Relaxed structures: P21/m Pt6Si5(001) on F-43m BeS(110)

5 cells of Pt6Si5(001) on 6 of BeS(110), with [100] along [1-1-2]; the film is strained by −3.5% and −4.2% in the plane and +3.7% along its normal. The learned potential PET-MAD placed the film on the substrate, for up to three pairs of terminations. DFT then relaxed up to 6 Å on each side of the interface, with the rest of the substrate held and the rest of the film rigid, and the same atoms of each slab alone.

The interface (66 Be, 60 Pt, 66 S and 50 Si atoms), relaxed in r2SCAN+rVV10:
242
Lattice="3.4399 4.8647 0 -13.7595 9.7294 0 0 0 48" pbc="T T F"
S -1.722 3.59 7.27
S 1.717 3.59 7.27
S -8.602 8.455 7.27
S -5.162 8.455 7.27
S -1.722 8.455 7.27
S -8.602 13.319 7.27
Be -3.442 4.526 7.762
Be -0.002 4.526 7.762
Be -10.322 9.39 7.762
Be -6.882 9.39 7.762
Be -3.442 9.39 7.762
Be -10.322 14.255 7.762
Be -1.718 2.434 9.021
Be 1.722 2.434 9.021
Be -8.598 7.299 9.021
Be -5.158 7.299 9.021
Be -1.718 7.299 9.021
Be -8.597 12.164 9.021
S 0.002 1.22 9.078
S -6.878 6.085 9.078
S -3.438 6.085 9.078
S 0.002 6.085 9.078
S -10.318 10.949 9.078
S -6.878 10.949 9.078
S -1.719 3.641 10.776
S 1.72 3.641 10.776
Be -3.439 4.861 10.807
Be 0.001 4.861 10.807
S -8.599 8.506 10.776
S -5.159 8.506 10.776
S -1.719 8.506 10.776
Be -10.319 9.726 10.807
Be -6.879 9.726 10.807
Be -3.439 9.726 10.807
S -8.599 13.371 10.776
Be -10.319 14.591 10.807
S 0 1.216 12.5
Be -1.72 2.432 12.5
Be 1.72 2.432 12.5
S -6.88 6.081 12.5
S -3.44 6.081 12.5
S 0 6.081 12.5
Be -8.6 7.297 12.5
Be -5.16 7.297 12.5
Be -1.72 7.297 12.5
S -10.32 10.946 12.5
S -6.88 10.946 12.5
Be -8.6 12.162 12.5
Be 0 0 14.22
S -5.16 3.649 14.22
S -1.72 3.648 14.22
S 1.72 3.649 14.22
Be -6.88 4.865 14.22
Be -3.44 4.865 14.22
Be 0 4.865 14.22
S -12.04 8.513 14.22
S -8.6 8.513 14.22
S -5.16 8.513 14.22
Be -10.32 9.729 14.22
Be -6.88 9.729 14.22
S 0 1.216 15.94
Be -1.72 2.432 15.94
Be 1.72 2.432 15.94
S -6.88 6.081 15.94
S -3.44 6.081 15.94
S 0 6.081 15.94
Be -8.6 7.297 15.94
Be -5.16 7.297 15.94
Be -1.72 7.297 15.94
S -10.32 10.946 15.94
S -6.88 10.946 15.94
Be -8.6 12.162 15.94
Be 0 0 17.66
S -5.16 3.648 17.66
S -1.72 3.648 17.66
S 1.72 3.649 17.66
Be -6.88 4.865 17.66
Be -3.44 4.865 17.66
Be 0 4.865 17.66
S -12.04 8.513 17.66
S -8.6 8.513 17.66
S -5.16 8.513 17.66
Be -10.32 9.729 17.66
Be -6.88 9.729 17.66
S 0 1.216 19.38
Be -1.72 2.432 19.38
Be 1.72 2.432 19.38
S -6.88 6.081 19.38
S -3.44 6.081 19.38
S 0 6.081 19.38
Be -8.6 7.297 19.38
Be -5.16 7.297 19.38
Be -1.72 7.297 19.38
S -10.32 10.946 19.38
S -6.88 10.946 19.38
Be -8.6 12.162 19.38
S -5.15 8.518 21.037
S -1.704 3.644 21.078
S -5.153 3.656 21.106
S 1.738 3.669 21.104
Be -6.874 4.866 21.092
Be -3.415 4.853 21.1
Be 0.006 4.865 21.097
S -8.609 8.518 21.098
Be -13.739 9.742 21.106
Be -10.325 9.733 21.092
Be -6.884 9.726 21.11
S -8.594 13.371 21.108
Be -5.122 7.221 22.669
S 0.062 1.254 22.801
Be -1.683 2.391 22.76
S -3.375 6.05 22.85
S -6.871 6.108 22.782
S 0.005 6.099 22.795
Be -8.617 7.26 22.788
Be -1.679 7.274 22.803
S -10.344 10.981 22.831
Be -8.597 12.124 22.803
Be 1.723 2.494 22.856
S -6.896 10.934 22.859
S -5.088 8.561 24.189
Be -10.362 9.556 24.286
Be -3.329 4.684 24.448
Be 0.013 0.108 24.539
S -1.628 3.516 24.468
S -5.15 3.725 24.487
S 1.727 3.866 24.478
S -8.649 8.508 24.472
Be -6.841 5.037 24.605
Be -0.077 4.978 24.562
Be -6.825 9.66 24.577
S -8.627 13.334 24.555
Si -5.568 7.831 26.23
Pt -1.274 2.092 26.443
Pt -12.598 10.085 26.626
Pt -4.295 4.159 26.681
Pt -6.828 6.022 26.705
Pt -0.532 6.113 26.689
Pt -9.482 7.998 26.717
Si -2.822 5.939 26.843
Pt -6.068 10.039 26.838
Pt -8.848 12.126 26.844
Pt 2.094 4.241 26.96
Si -8.286 9.917 27.045
Si -11.102 11.736 26.983
Si -0.169 3.95 27.124
Pt -3.409 8.151 27.063
Si -2.978 2.762 28.216
Si -11.153 8.723 28.328
Si -0.261 0.966 28.415
Si -8.457 6.657 28.408
Si -5.759 4.906 28.516
Pt -3.337 4.988 29.134
Si -3.975 7.36 29.123
Pt -0.851 3.194 29.249
Si 1.67 3.583 29.195
Pt -8.877 8.986 29.232
Pt -11.663 10.884 29.246
Si -9.24 11.491 29.178
Si -0.919 5.812 29.319
Si -6.406 9.581 29.277
Pt -6.333 7.107 29.352
Pt -11.258 8.63 30.844
Pt -0.25 0.868 30.851
Pt -3.075 2.767 30.9
Pt -5.709 4.762 30.904
Pt -8.574 6.683 30.92
Pt -2.413 6.837 30.913
Pt 0.564 4.784 30.963
Pt -4.888 8.681 30.974
Pt -7.81 10.708 30.978
Pt -10.524 12.647 30.963
Si -0.82 2.985 31.804
Si -3.572 4.931 31.804
Si -6.323 6.877 31.804
Si -9.075 8.822 31.804
Si -11.827 10.768 31.804
Si 2.271 4.422 32.709
Si -0.481 6.368 32.709
Si -3.233 8.314 32.709
Si -5.985 10.26 32.709
Si -8.736 12.206 32.709
Pt 0.117 1.398 33.693
Pt -2.635 3.344 33.693
Pt -5.387 5.29 33.693
Pt -8.139 7.236 33.693
Pt -10.891 9.182 33.693
Pt 0.089 4.252 33.753
Pt -2.663 6.198 33.753
Pt -5.415 8.144 33.753
Pt -8.167 10.09 33.753
Pt -10.918 12.036 33.753
Si 1.379 6.093 34.737
Si -1.373 8.039 34.737
Si -4.125 9.985 34.737
Si -6.877 11.93 34.737
Si -9.629 13.876 34.737
Si 1.031 2.668 35.641
Si -1.721 4.614 35.641
Si -4.473 6.56 35.641
Si -7.225 8.506 35.641
Si -9.977 10.452 35.641
Pt -0.293 0.799 36.448
Pt -3.045 2.745 36.448
Pt -5.797 4.691 36.448
Pt -8.549 6.637 36.448
Pt -11.301 8.583 36.448
Pt 0.484 4.815 36.59
Pt -2.268 6.761 36.59
Pt -5.02 8.707 36.59
Pt -7.772 10.653 36.59
Pt -10.524 12.599 36.59
Si -1.53 1.971 38.239
Pt 0.899 2.482 38.154
Si -4.282 3.917 38.239
Pt -1.853 4.428 38.154
Si -7.034 5.862 38.239
Pt -4.605 6.374 38.154
Si -9.785 7.808 38.239
Pt -7.357 8.32 38.154
Si -12.537 9.754 38.239
Pt -10.109 10.266 38.154
Si 0.407 4.709 39.086
Si -2.345 6.655 39.086
Si -5.097 8.601 39.086
Si -7.849 10.547 39.086
Si -10.601 12.493 39.086
Pt -1.911 1.435 40.505
Pt -4.663 3.38 40.505
Pt -7.415 5.326 40.505
Pt -10.167 7.272 40.505
Pt -12.919 9.218 40.505
Si 0.359 1.728 40.569
Si -2.393 3.674 40.569
Si -5.145 5.619 40.569
Si -7.897 7.565 40.569
Si -10.649 9.511 40.569
Pt 1.662 3.564 40.753
Pt -1.09 5.51 40.753
Pt -3.842 7.456 40.753
Pt -6.594 9.402 40.753
Pt -9.346 11.348 40.753

The strained slab of P21/m Pt6Si5(001) alone (60 Pt and 50 Si atoms), relaxed in r2SCAN+rVV10:
110
Lattice="3.4399 4.8647 0 -13.7595 9.7294 0 0 0 28" pbc="T T F"
Pt -1.456 2.038 7.057
Si -0.152 3.883 7.112
Pt -4.209 3.984 7.058
Si -2.903 5.829 7.112
Pt -6.96 5.93 7.058
Si -5.655 7.775 7.112
Pt -9.712 7.875 7.057
Si -8.408 9.72 7.112
Pt -12.464 9.822 7.058
Si -11.159 11.667 7.113
Pt 2.11 4.163 7.191
Pt -0.642 6.109 7.191
Pt -3.394 8.054 7.191
Pt -6.146 10.001 7.191
Pt -8.897 11.946 7.191
Si -0.213 0.878 8.675
Si -2.965 2.824 8.674
Si -5.717 4.769 8.675
Si -8.469 6.715 8.675
Si -11.221 8.661 8.674
Si 1.719 3.609 9.464
Si -1.032 5.557 9.465
Si -3.784 7.502 9.465
Si -6.536 9.448 9.465
Si -9.287 11.394 9.465
Pt -0.676 3.142 9.57
Pt -3.427 5.088 9.57
Pt -6.179 7.034 9.57
Pt -8.931 8.98 9.57
Pt -11.683 10.925 9.57
Pt -0.241 0.84 11.138
Pt -2.993 2.786 11.138
Pt -5.745 4.732 11.138
Pt -8.497 6.678 11.138
Pt -11.249 8.623 11.138
Pt 0.531 4.847 11.261
Pt -2.222 6.794 11.261
Pt -4.973 8.739 11.26
Pt -7.725 10.685 11.261
Pt -10.477 12.631 11.26
Si -0.797 2.976 12.079
Si -3.549 4.922 12.079
Si -6.301 6.868 12.079
Si -9.053 8.814 12.079
Si -11.805 10.76 12.079
Si 2.294 4.414 12.984
Si -0.458 6.36 12.984
Si -3.21 8.305 12.984
Si -5.962 10.251 12.984
Si -8.714 12.197 12.984
Pt 0.14 1.39 13.968
Pt -2.612 3.336 13.968
Pt 0.112 4.244 14.028
Pt -5.364 5.282 13.968
Pt -2.64 6.189 14.028
Pt -8.116 7.228 13.968
Pt -5.392 8.135 14.028
Pt -10.868 9.174 13.968
Pt -8.144 10.081 14.028
Pt -10.896 12.027 14.028
Si 1.402 6.084 15.012
Si -1.35 8.03 15.012
Si -4.102 9.976 15.012
Si -6.854 11.922 15.012
Si -9.606 13.868 15.012
Si 1.053 2.66 15.916
Si -1.698 4.606 15.916
Si -4.45 6.551 15.916
Si -7.202 8.497 15.916
Si -9.954 10.443 15.916
Pt -0.271 0.791 16.723
Pt -3.023 2.737 16.723
Pt -5.775 4.683 16.723
Pt -8.526 6.628 16.723
Pt -11.278 8.574 16.723
Pt 0.506 4.807 16.865
Pt -2.246 6.753 16.865
Pt -4.998 8.699 16.865
Pt -7.749 10.645 16.865
Pt -10.501 12.591 16.865
Pt 0.921 2.474 18.43
Pt -1.83 4.42 18.43
Pt -4.582 6.365 18.43
Pt -7.334 8.311 18.43
Pt -10.086 10.257 18.43
Si -1.507 1.962 18.514
Si -4.259 3.908 18.514
Si -7.011 5.854 18.514
Si -9.763 7.8 18.514
Si -12.515 9.746 18.514
Si 0.429 4.701 19.361
Si -2.323 6.646 19.361
Si -5.075 8.592 19.361
Si -7.827 10.538 19.361
Si -10.578 12.484 19.361
Pt -1.889 1.426 20.78
Si 0.381 1.719 20.845
Pt -4.641 3.372 20.78
Si -2.371 3.665 20.845
Pt -7.393 5.318 20.78
Si -5.123 5.611 20.845
Pt -10.145 7.264 20.78
Si -7.875 7.557 20.845
Pt -12.896 9.21 20.78
Si -10.627 9.503 20.845
Pt 1.684 3.555 21.029
Pt -1.068 5.501 21.029
Pt -3.82 7.447 21.029
Pt -6.572 9.393 21.029
Pt -9.323 11.339 21.029

The interface (66 Be, 60 Pt, 66 S and 50 Si atoms), relaxed in r2SCAN+rVV10:
242
Lattice="3.4399 4.8647 0 -13.7595 9.7294 0 0 0 48" pbc="T T F"
S -1.722 3.59 7.09
S 1.717 3.59 7.09
S -8.602 8.455 7.09
S -5.162 8.455 7.09
S -1.722 8.455 7.09
S -8.602 13.319 7.09
Be -3.442 4.526 7.581
Be -0.002 4.526 7.581
Be -10.322 9.39 7.581
Be -6.882 9.39 7.581
Be -3.442 9.39 7.581
Be -10.322 14.255 7.581
Be -1.718 2.434 8.84
Be 1.722 2.434 8.84
Be -8.598 7.299 8.84
Be -5.158 7.299 8.84
Be -1.718 7.299 8.84
Be -8.597 12.164 8.84
S 0.002 1.22 8.898
S -6.878 6.085 8.898
S -3.438 6.085 8.898
S 0.002 6.085 8.898
S -10.318 10.949 8.898
S -6.878 10.949 8.898
S -1.719 3.641 10.596
S 1.72 3.641 10.596
Be -3.439 4.861 10.626
Be 0.001 4.861 10.626
S -8.599 8.506 10.596
S -5.159 8.506 10.596
S -1.719 8.506 10.596
Be -10.319 9.726 10.626
Be -6.879 9.726 10.626
Be -3.439 9.726 10.626
S -8.599 13.371 10.596
Be -10.319 14.591 10.626
S 0 1.216 12.319
Be -1.72 2.432 12.319
Be 1.72 2.432 12.319
S -6.88 6.081 12.319
S -3.44 6.081 12.319
S 0 6.081 12.319
Be -8.6 7.297 12.319
Be -5.16 7.297 12.319
Be -1.72 7.297 12.319
S -10.32 10.946 12.319
S -6.88 10.946 12.319
Be -8.6 12.162 12.319
Be 0 0 14.039
S -5.16 3.649 14.039
S -1.72 3.648 14.039
S 1.72 3.649 14.039
Be -6.88 4.865 14.039
Be -3.44 4.865 14.039
Be 0 4.865 14.039
S -12.04 8.513 14.039
S -8.6 8.513 14.039
S -5.16 8.513 14.039
Be -10.32 9.729 14.039
Be -6.88 9.729 14.039
S 0 1.216 15.759
Be -1.72 2.432 15.759
Be 1.72 2.432 15.759
S -6.88 6.081 15.759
S -3.44 6.081 15.759
S 0 6.081 15.759
Be -8.6 7.297 15.759
Be -5.16 7.297 15.759
Be -1.72 7.297 15.759
S -10.32 10.946 15.759
S -6.88 10.946 15.759
Be -8.6 12.162 15.759
Be 0 0 17.479
S -5.16 3.648 17.479
S -1.72 3.648 17.479
S 1.72 3.649 17.479
Be -6.88 4.865 17.479
Be -3.44 4.865 17.479
Be 0 4.865 17.479
S -12.04 8.513 17.479
S -8.6 8.513 17.479
S -5.16 8.513 17.479
Be -10.32 9.729 17.479
Be -6.88 9.729 17.479
S 0 1.216 19.199
Be -1.72 2.432 19.199
Be 1.72 2.432 19.199
S -6.88 6.081 19.199
S -3.44 6.081 19.199
S 0 6.081 19.199
Be -8.6 7.297 19.199
Be -5.16 7.297 19.199
Be -1.72 7.297 19.199
S -10.32 10.946 19.199
S -6.88 10.946 19.199
Be -8.6 12.162 19.199
Be 0 0.018 20.94
S -5.157 3.65 20.898
S -1.711 3.667 20.935
S 1.734 3.656 20.871
Be -3.43 4.853 20.897
Be 0.015 4.878 20.934
S -8.615 8.49 20.907
S -5.175 8.505 20.885
Be -6.911 9.708 20.885
Be -3.452 9.712 20.912
S -8.611 13.381 20.948
Be -10.316 9.722 20.959
Be -5.183 7.211 22.521
Be -11.997 12.086 22.511
S -0.016 1.302 22.648
S -6.901 6.044 22.637
S -3.431 6.087 22.609
Be -8.627 7.234 22.597
Be -1.703 7.278 22.586
S -6.923 10.9 22.586
Be -1.726 2.484 22.683
S 0.018 6.12 22.666
S -10.299 10.894 22.743
Be -8.641 12.152 22.68
S 1.765 3.732 24.012
S -5.144 3.675 24.23
Be -3.443 4.794 24.204
S -5.14 8.412 24.183
S -8.621 8.339 24.341
S -12.138 8.664 24.332
Be -6.926 9.682 24.311
Be -0.026 0.195 24.444
S -1.714 3.761 24.447
Be 0.096 4.898 24.386
Be -3.45 9.704 24.374
Be -10.28 9.585 24.535
Pt -6.565 11.422 25.726
Si 1.875 3.145 26.133
Si -4.273 7.526 26.119
Pt -1.933 7.618 26.377
Pt 1.318 5.426 26.515
Si -8.728 10.988 26.524
Pt -4.046 9.845 26.647
Pt -9.603 13.116 26.572
Si -0.965 5.537 26.714
Pt 0.674 1.309 26.783
Pt -2.489 3.664 26.825
Pt -4.846 5.516 27.037
Pt -10.383 9.392 27.018
Si -6.426 9.585 27.01
Pt -7.752 7.638 27.164
Si -1.076 2.209 28.094
Pt -5.241 7.898 28.521
Pt -2.491 6.05 28.606
Pt 0.166 4.016 28.684
Pt -8.145 9.944 28.702
Pt -10.833 11.891 28.669
Si -12.133 10.028 28.84
Si -3.784 4.168 28.908
Si -6.618 6.127 28.878
Pt 2.785 4.945 29.003
Pt 0.18 6.799 28.968
Si -9.367 8.034 28.988
Pt -2.609 8.769 29.024
Pt -8.19 12.678 29.002
Pt -5.455 10.648 29.062
Si 1.748 3.384 30.424
Si -0.938 5.308 30.416
Si -3.724 7.297 30.435
Si -6.504 9.185 30.491
Si -9.265 11.217 30.477
Si -0.203 0.657 31.234
Si -2.865 2.584 31.22
Pt -3.219 5.082 31.205
Pt -5.955 7.006 31.236
Pt -11.507 10.905 31.242
Pt -0.459 3.131 31.31
Si -5.683 4.495 31.276
Si -8.426 6.468 31.295
Si -11.211 8.406 31.271
Pt -8.759 8.965 31.262
Pt 1.844 3.488 32.892
Pt -0.908 5.434 32.892
Pt -3.659 7.38 32.892
Pt -6.411 9.325 32.892
Pt -9.163 11.271 32.892
Pt -1.672 1.435 33.001
Pt -4.424 3.381 33.001
Pt -7.176 5.327 33.001
Pt -9.928 7.273 33.001
Pt -12.68 9.219 33.001
Si -0.354 3.292 33.826
Si -3.106 5.238 33.826
Si -5.858 7.184 33.826
Si -8.609 9.129 33.826
Si -11.361 11.075 33.826
Si 2.761 4.763 34.731
Si 0.009 6.709 34.731
Si -2.743 8.655 34.731
Si -5.495 10.601 34.731
Si -8.246 12.547 34.731
Pt 1.454 2.937 35.715
Pt -1.298 4.883 35.715
Pt -4.05 6.829 35.715
Pt -6.802 8.775 35.715
Pt -9.554 10.721 35.715
Pt -1.246 2.013 35.775
Pt -3.998 3.958 35.775
Pt -6.75 5.904 35.775
Pt -9.501 7.85 35.775
Pt -12.253 9.796 35.775
Si 0.872 5.03 36.781
Si -1.88 6.976 36.781
Si -4.632 8.922 36.781
Si -7.383 10.868 36.781
Si -10.135 12.814 36.781
Si 0.574 1.687 37.69
Si -2.178 3.633 37.69
Si -4.93 5.579 37.69
Si -7.682 7.525 37.69
Si -10.434 9.471 37.69
Pt -1.635 1.482 38.507
Pt -4.387 3.428 38.507
Pt -7.139 5.373 38.507
Pt -9.891 7.319 38.507
Pt -12.643 9.265 38.507
Pt 1.85 3.492 38.559
Pt -0.902 5.438 38.559
Pt -3.654 7.384 38.559
Pt -6.405 9.33 38.559
Pt -9.157 11.276 38.559
Pt 0.638 1.776 40.342
Pt -2.114 3.722 40.342
Pt -4.866 5.668 40.342
Pt -7.618 7.614 40.342
Pt -10.37 9.56 40.342
Si 0.344 4.284 40.389
Si -2.408 6.23 40.389
Si -5.16 8.176 40.389
Si -7.912 10.122 40.389
Si -10.664 12.068 40.389
Si -1.706 1.385 40.915
Si -4.458 3.331 40.915
Si -7.21 5.276 40.915
Si -9.962 7.222 40.915
Si -12.714 9.168 40.915

The strained slab of P21/m Pt6Si5(001) alone (60 Pt and 50 Si atoms), relaxed in r2SCAN+rVV10:
110
Lattice="3.4399 4.8647 0 -13.7595 9.7294 0 0 0 28" pbc="T T F"
Pt -4.774 10.014 6.341
Pt -7.14 11.927 6.425
Si -9.294 11.191 6.572
Si 1.891 3.498 6.943
Si -1.12 5.561 6.912
Si -3.973 7.937 6.985
Si -6.943 9.732 7.017
Pt 1.181 5.686 7.149
Pt -9.593 13.38 7.199
Pt -1.653 7.759 7.31
Pt -4.589 5.656 7.445
Pt -8.106 7.781 7.443
Pt 0.739 1.582 7.538
Pt -2.404 3.762 7.552
Pt -10.389 9.523 7.667
Si -6.77 5.961 8.012
Si -1.121 2.214 8.85
Pt -5.425 7.815 9.012
Pt 0.165 4.048 9.182
Pt -10.773 11.895 9.231
Pt -2.536 6.068 9.316
Pt -7.911 9.862 9.267
Si -12.088 10.028 9.422
Si -3.955 4.208 9.464
Pt 2.821 4.903 9.54
Si -9.29 7.998 9.548
Pt -2.84 8.943 9.534
Pt 0.113 6.839 9.586
Pt -5.215 10.613 9.553
Pt -8.131 12.646 9.557
Si -3.869 7.322 10.883
Si 1.726 3.375 10.956
Si -0.981 5.294 10.986
Si -6.403 9.122 10.953
Si -9.213 11.13 10.971
Si -0.195 0.653 11.771
Si -2.914 2.606 11.793
Pt -0.486 3.116 11.835
Si -5.753 4.503 11.791
Pt -3.3 5.079 11.778
Si -8.389 6.444 11.776
Si -11.194 8.377 11.813
Pt -8.748 8.931 11.802
Pt -11.493 10.868 11.774
Pt -5.987 6.983 11.855
Pt 1.821 3.468 13.428
Pt -0.931 5.414 13.428
Pt -3.683 7.36 13.428
Pt -6.435 9.306 13.428
Pt -9.187 11.252 13.428
Pt -1.696 1.415 13.536
Pt -4.448 3.361 13.536
Pt -7.2 5.307 13.536
Pt -9.951 7.253 13.536
Pt -12.703 9.199 13.536
Si -0.377 3.272 14.361
Si -3.129 5.218 14.361
Si -5.881 7.164 14.361
Si -8.633 9.11 14.361
Si -11.385 11.056 14.361
Si 2.737 4.744 15.266
Si -0.014 6.689 15.266
Si -2.766 8.635 15.266
Si -5.518 10.581 15.266
Si -8.27 12.527 15.266
Pt -1.269 1.993 16.31
Pt 1.43 2.918 16.25
Pt -4.021 3.939 16.31
Pt -1.322 4.864 16.25
Pt -6.773 5.885 16.31
Pt -4.073 6.809 16.25
Pt -9.525 7.83 16.31
Pt -6.825 8.755 16.25
Pt -12.277 9.776 16.31
Pt -9.577 10.701 16.25
Si 0.849 5.011 17.316
Si -1.903 6.957 17.316
Si -4.655 8.903 17.316
Si -7.407 10.848 17.316
Si -10.159 12.794 17.316
Si 0.55 1.667 18.225
Si -2.202 3.613 18.225
Si -4.954 5.559 18.225
Si -7.705 7.505 18.225
Si -10.457 9.451 18.225
Pt -1.659 1.462 19.043
Pt -4.411 3.408 19.043
Pt -7.163 5.354 19.043
Pt -9.915 7.3 19.043
Pt -12.667 9.245 19.043
Pt 1.827 3.473 19.095
Pt -0.925 5.418 19.095
Pt -3.677 7.364 19.095
Pt -6.429 9.31 19.095
Pt -9.181 11.256 19.095
Pt 0.614 1.757 20.877
Pt -2.138 3.703 20.877
Si 0.32 4.264 20.924
Pt -4.89 5.649 20.877
Si -2.432 6.21 20.924
Pt -7.642 7.594 20.877
Si -5.183 8.156 20.924
Pt -10.394 9.54 20.877
Si -7.935 10.102 20.924
Si -10.687 12.048 20.924
Si -1.73 1.365 21.451
Si -4.482 3.311 21.451
Si -7.233 5.257 21.451
Si -9.985 7.203 21.451
Si -12.737 9.149 21.451

The interface (66 Be, 60 Pt, 66 S and 50 Si atoms), relaxed in r2SCAN+rVV10:
242
Lattice="3.4399 4.8647 0 -13.7595 9.7294 0 0 0 48" pbc="T T F"
S -1.722 3.59 7.149
S 1.717 3.59 7.149
S -8.602 8.455 7.149
S -5.162 8.455 7.149
S -1.722 8.455 7.149
S -8.602 13.319 7.149
Be -3.442 4.526 7.641
Be -0.002 4.526 7.641
Be -10.322 9.39 7.641
Be -6.882 9.39 7.641
Be -3.442 9.39 7.641
Be -10.322 14.255 7.641
Be -1.718 2.434 8.9
Be 1.722 2.434 8.9
Be -8.598 7.299 8.9
Be -5.158 7.299 8.9
Be -1.718 7.299 8.9
Be -8.597 12.164 8.9
S 0.002 1.22 8.957
S -6.878 6.085 8.957
S -3.438 6.085 8.957
S 0.002 6.085 8.957
S -10.318 10.949 8.957
S -6.878 10.949 8.957
S -1.719 3.641 10.655
S 1.72 3.641 10.655
Be -3.439 4.861 10.686
Be 0.001 4.861 10.686
S -8.599 8.506 10.655
S -5.159 8.506 10.655
S -1.719 8.506 10.655
Be -10.319 9.726 10.686
Be -6.879 9.726 10.686
Be -3.439 9.726 10.686
S -8.599 13.371 10.655
Be -10.319 14.591 10.686
S 0 1.216 12.379
Be -1.72 2.432 12.379
Be 1.72 2.432 12.379
S -6.88 6.081 12.379
S -3.44 6.081 12.379
S 0 6.081 12.379
Be -8.6 7.297 12.379
Be -5.16 7.297 12.379
Be -1.72 7.297 12.379
S -10.32 10.946 12.379
S -6.88 10.946 12.379
Be -8.6 12.162 12.379
Be 0 0 14.099
S -5.16 3.649 14.099
S -1.72 3.648 14.099
S 1.72 3.649 14.099
Be -6.88 4.865 14.099
Be -3.44 4.865 14.099
Be 0 4.865 14.099
S -12.04 8.513 14.099
S -8.6 8.513 14.099
S -5.16 8.513 14.099
Be -10.32 9.729 14.099
Be -6.88 9.729 14.099
S 0 1.216 15.819
Be -1.72 2.432 15.819
Be 1.72 2.432 15.819
S -6.88 6.081 15.819
S -3.44 6.081 15.819
S 0 6.081 15.819
Be -8.6 7.297 15.819
Be -5.16 7.297 15.819
Be -1.72 7.297 15.819
S -10.32 10.946 15.819
S -6.88 10.946 15.819
Be -8.6 12.162 15.819
Be 0 0 17.539
S -5.16 3.648 17.539
S -1.72 3.648 17.539
S 1.72 3.649 17.539
Be -6.88 4.865 17.539
Be -3.44 4.865 17.539
Be 0 4.865 17.539
S -12.04 8.513 17.539
S -8.6 8.513 17.539
S -5.16 8.513 17.539
Be -10.32 9.729 17.539
Be -6.88 9.729 17.539
S 0 1.216 19.259
Be -1.72 2.432 19.259
Be 1.72 2.432 19.259
S -6.88 6.081 19.259
S -3.44 6.081 19.259
S 0 6.081 19.259
Be -8.6 7.297 19.259
Be -5.16 7.297 19.259
Be -1.72 7.297 19.259
S -10.32 10.946 19.259
S -6.88 10.946 19.259
Be -8.6 12.162 19.259
S 1.696 3.659 20.943
S -12.034 8.536 20.939
Be -10.315 9.733 20.938
S -5.157 3.646 20.982
S -1.729 3.659 20.96
Be -3.429 4.863 20.999
Be -0.004 4.872 20.997
Be 3.408 4.874 20.99
S -8.599 8.507 20.976
S -5.166 8.487 20.967
Be -6.879 9.724 21.003
Be -3.452 9.711 20.989
Be -1.75 2.426 22.645
Be -5.165 7.18 22.623
S -10.333 11.067 22.581
Be -8.58 12.164 22.62
S -0.073 1.229 22.697
Be 1.621 2.472 22.666
S -6.905 6.03 22.748
Be -1.669 7.241 22.657
Be -8.616 7.27 22.68
S 0.009 6.049 22.756
S -3.395 6.053 22.772
S -6.895 10.943 22.762
Be -10.378 9.691 23.997
S -5.184 8.448 24.217
S -12.106 8.714 24.172
S -5.062 3.691 24.314
S -8.7 8.587 24.333
S 1.666 3.521 24.396
S -1.673 3.622 24.376
Be 3.235 4.822 24.432
Be -3.432 9.596 24.48
Be -3.347 4.886 24.597
Be 0.088 4.862 24.606
Be -6.786 9.772 24.568
Si -1.393 2.199 26.154
Si -1.469 7.603 26.31
Si -9.54 7.832 26.399
Si -5.678 7.952 26.415
Si -12.074 9.453 26.424
Si -7.142 5.92 26.482
Pt -6.173 10.371 26.737
Pt 2.872 5.028 26.81
Si -3.144 5.726 26.831
Pt 0.059 5.979 26.758
Si -10.691 11.442 26.898
Pt -3.449 8.357 27.194
Pt -8.342 12.085 27.231
Si -0.094 3.651 27.45
Si -8.344 9.509 27.496
Pt -4.311 3.7 28.499
Pt 1.637 2.584 28.6
Pt -1.775 4.852 28.682
Pt -6.566 8.357 28.668
Pt -1.525 1.851 28.917
Pt -7.008 5.63 28.908
Pt -12.435 9.515 28.897
Pt -4.18 6.474 29.017
Pt -9.573 7.571 29.001
Pt -9.824 10.558 29.049
Si 2.528 4.552 29.622
Si -0.32 6.521 29.623
Si -2.924 8.367 29.744
Si -5.716 10.279 29.783
Si -8.389 12.312 29.797
Si -0.554 3.158 30.561
Si -3.312 4.976 30.608
Si -6.003 6.986 30.631
Si -8.75 8.987 30.657
Si -11.596 10.909 30.666
Pt 1.581 3.295 31.598
Pt -1.132 5.215 31.628
Pt -1.141 8.063 31.581
Pt 1.606 6.138 31.665
Pt -3.84 7.128 31.746
Pt -6.611 9.09 31.689
Pt -3.885 10.02 31.662
Pt -6.657 11.965 31.699
Pt -9.42 13.92 31.668
Pt -9.387 11.063 31.767
Si 0.349 1.427 32.673
Si -2.403 3.373 32.673
Si -5.155 5.318 32.673
Si -7.907 7.264 32.673
Si -10.659 9.21 32.673
Si 0.697 4.851 33.578
Si -2.055 6.797 33.578
Si -4.807 8.743 33.578
Si -7.559 10.689 33.578
Si -10.311 12.635 33.578
Pt -1.431 1.849 34.403
Pt -4.183 3.795 34.403
Pt -6.935 5.741 34.403
Pt -9.686 7.686 34.403
Pt -12.438 9.632 34.403
Pt 1.246 2.713 34.513
Pt -1.506 4.659 34.513
Pt -4.258 6.605 34.513
Pt -7.01 8.551 34.513
Pt -9.762 10.496 34.513
Si -0.152 0.727 36.139
Si -2.904 2.673 36.139
Si -5.656 4.619 36.139
Pt 0.829 5.038 36.133
Si -8.408 6.565 36.139
Pt -1.923 6.984 36.133
Si -11.16 8.511 36.139
Pt -4.675 8.93 36.133
Pt -7.427 10.876 36.133
Pt -10.178 12.822 36.133
Si 1.353 2.858 36.97
Si -1.399 4.803 36.97
Si -4.151 6.749 36.97
Si -6.903 8.695 36.97
Si -9.655 10.641 36.97
Pt 0.283 1.342 38.364
Pt -2.469 3.288 38.364
Pt -5.221 5.234 38.364
Pt -7.972 7.18 38.364
Pt -10.724 9.126 38.364
Si 1.458 5.922 38.65
Si -1.294 7.868 38.65
Si -4.046 9.814 38.65
Si -6.798 11.76 38.65
Si -9.55 13.706 38.65
Pt 0.154 4.082 38.771
Pt -2.598 6.027 38.771
Pt -5.35 7.973 38.771
Pt -8.101 9.919 38.771
Pt -10.853 11.865 38.771
Pt 2.516 4.501 40.332
Pt -0.236 6.447 40.332
Pt -2.988 8.393 40.332
Pt -5.74 10.338 40.332
Pt -8.492 12.284 40.332
Pt -1.042 2.39 40.821
Pt -3.794 4.336 40.821
Pt -6.546 6.282 40.821
Pt -9.298 8.228 40.821
Pt -12.05 10.174 40.821
Si 1.229 2.683 40.908
Si -1.523 4.629 40.908
Si -4.275 6.575 40.908
Si -7.027 8.521 40.908
Si -9.779 10.467 40.908
